Relaxed structures from a DFT study of the aqueous cleavage of the Si-O bond of SiF3-OSi(CH3)3 (a cluster model of a silylated oxide or low-k film) by H3PO4; 3 further explicit waters

They can include metastable forms and fragments. Learned potentials proposed many of the starting structures.

The reactants' complex (3 C, 3 F, 18 H, 8 O, 1 P and 2 Si atoms, singlet), relaxed in B3LYP-D4 in a continuum of water:
35
pbc="F F F"
C 1.699 -0.646 -0.986
Si 0.033 -1.318 -1.45
C -0.502 -2.711 -0.349
C -0.077 -1.734 -3.257
O -1.104 -0.062 -1.184
Si -1.428 1.399 -1.704
F -2.529 2.126 -0.829
F -2.041 1.351 -3.174
F -0.165 2.349 -1.828
O -0.253 1.913 1.046
P -0.66 1.362 2.473
O -0.073 -0.099 2.584
O -2.206 1.164 2.396
O -0.263 2.262 3.582
O -3.081 -0.706 0.848
O 2.384 2.171 0.833
O 2.536 -0.018 2.576
H 2.475 -1.404 -1.18
H 1.732 -0.387 0.082
H 1.947 0.254 -1.571
H 0.189 -3.562 -0.471
H -1.517 -3.057 -0.601
H -0.486 -2.407 0.709
H -1.096 -2.052 -3.531
H 0.618 -2.554 -3.503
H 0.194 -0.864 -3.879
H 0.732 2.052 0.926
H 0.941 -0.129 2.622
H -2.561 0.433 1.779
H -3.967 -0.509 0.504
H -2.487 -0.65 0.075
H 2.745 3.041 1.071
H 2.729 1.98 -0.054
H 2.897 0.236 3.44
H 2.646 0.775 2.004

The products' complex (3 C, 3 F, 18 H, 8 O, 1 P and 2 Si atoms, singlet), relaxed in B3LYP-D4 in a continuum of water:
35
pbc="F F F"
C 1.558 -0.755 1.685
Si 1.431 -1.907 0.236
C 1.132 -3.669 0.726
C 2.803 -1.666 -0.986
O -0.009 -1.466 -0.646
Si -1.493 1.944 1.23
F -2.439 1.511 -0.121
F -0.572 2.386 2.569
F -2.414 3.281 1.411
O -0.121 2.127 0.258
P 0.353 2.05 -1.224
O 0.054 0.734 -1.861
O -0.183 3.284 -2
O 1.896 2.387 -1.183
O -1.914 0.491 1.929
O -2.74 3.338 -2.172
O -2.207 -1.745 0.492
H 2.445 -1.006 2.29
H 0.669 -0.828 2.331
H 1.657 0.288 1.347
H 1.987 -4.048 1.308
H 1.005 -4.312 -0.159
H 0.23 -3.755 1.353
H 3.767 -1.936 -0.524
H 2.863 -0.612 -1.303
H 2.661 -2.293 -1.88
H 2.459 1.665 -0.851
H -0.006 -0.562 -1.151
H -1.203 3.33 -2.129
H -0.96 -1.608 -0.202
H -1.508 0.321 2.792
H -2.93 2.66 -1.492
H -3.083 2.974 -3.004
H -2.959 -1.68 -0.117
H -2.227 -0.92 1.046

An intermediate (3 C, 3 F, 18 H, 8 O, 1 P and 2 Si atoms, singlet), relaxed in B3LYP-D4 in a continuum of water:
35
pbc="F F F"
C -0.788 -2.965 1.693
Si 0.457 -1.602 1.438
C 1.543 -1.966 -0.031
C 1.442 -1.314 2.993
O -0.467 -0.23 1.097
Si -0.213 1.376 0.905
F 1.49 1.24 0.986
F -0.142 2.417 2.156
F -1.891 1.683 0.802
O 1.333 1.968 -2.792
P -0.04 1.655 -2.178
O -1.062 2.575 -2.882
O -0.347 0.159 -2.407
O -0.049 1.977 -0.676
O -2.175 -0.908 -1.043
O -3.115 2.832 -1.411
O 3.18 1.374 -1.189
H -1.466 -2.731 2.531
H -0.273 -3.912 1.927
H -1.399 -3.125 0.791
H 2.25 -1.145 -0.224
H 2.124 -2.886 0.144
H 0.935 -2.117 -0.938
H 1.947 -2.247 3.295
H 0.784 -1.003 3.821
H 2.209 -0.539 2.85
H 2.148 1.704 -2.18
H -1.95 2.697 -2.348
H -1.843 -0.729 -0.136
H -1.149 -0.275 -1.894
H -3.028 -0.451 -1.106
H -2.811 2.417 -0.574
H -3.872 2.3 -1.705
H 3.557 0.496 -1.366
H 2.681 1.276 -0.348

An intermediate (3 C, 3 F, 18 H, 8 O, 1 P and 2 Si atoms, singlet), relaxed in B3LYP-D4 in a continuum of water:
35
pbc="F F F"
C -2.251 -2.357 0.786
Si -1.891 -0.71 -0.011
C -2.729 0.663 0.937
C -2.43 -0.675 -1.797
O -0.252 -0.36 0.097
Si 1.198 -1.102 -0.514
F 2.619 -1.702 -1.175
F 0.337 -2.367 -1.192
F 1.508 -1.886 0.954
O 2.152 0.351 -0.031
P 1.991 1.559 0.881
O 2.293 2.878 0.111
O 0.54 1.564 1.429
O 3.019 1.554 2.034
O 0.957 -0.161 -2.188
O 3.108 -0.82 2.965
O 0.849 2.55 -2.079
H -1.777 -3.184 0.236
H -3.339 -2.539 0.811
H -1.881 -2.376 1.824
H -2.498 1.648 0.5
H -3.823 0.53 0.916
H -2.41 0.674 1.993
H -1.933 -1.458 -2.39
H -3.519 -0.835 -1.869
H -2.202 0.302 -2.254
H 3.09 0.625 2.493
H 1.774 2.921 -0.752
H 0.239 -0.498 -2.749
H 0.867 0.831 -2.156
H 2.548 -1.309 2.322
H 0.036 0.776 0.938
H 2.665 -0.922 3.823
H 1.198 2.938 -2.899
H -0.055 2.898 -1.995

An intermediate (3 C, 3 F, 18 H, 8 O, 1 P and 2 Si atoms, singlet), relaxed in B3LYP-D4 in a continuum of water:
35
pbc="F F F"
C -2.063 -2.566 0.881
Si -2.077 -0.849 0.179
C -2.918 0.358 1.316
C -2.756 -0.754 -1.545
O -0.445 -0.266 0.154
Si 1.09 -0.868 -0.658
F 2.459 -1.355 -1.476
F 0.164 -2.049 -1.379
F 1.443 -1.815 0.69
O 1.952 0.517 -0.029
P 1.753 1.738 0.898
O 2.325 2.994 0.152
O 0.311 1.867 1.296
O 2.729 1.607 2.114
O 0.614 0.235 -2.126
O 2.492 -0.799 3.061
O 1.788 2.613 -2.427
H -1.542 -3.273 0.22
H -3.101 -2.917 1.013
H -1.572 -2.58 1.868
H -2.867 1.385 0.92
H -3.982 0.088 1.424
H -2.462 0.35 2.319
H -2.234 -1.442 -2.226
H -3.826 -1.02 -1.535
H -2.664 0.27 -1.943
H 2.676 0.691 2.562
H 2.131 2.98 -0.832
H 1.095 1.102 -2.274
H 0.503 -0.208 -2.983
H 2.149 -1.267 2.27
H -0.298 0.608 0.668
H 3.342 -1.222 3.26
H 2.593 2.598 -2.972
H 1.195 3.249 -2.86
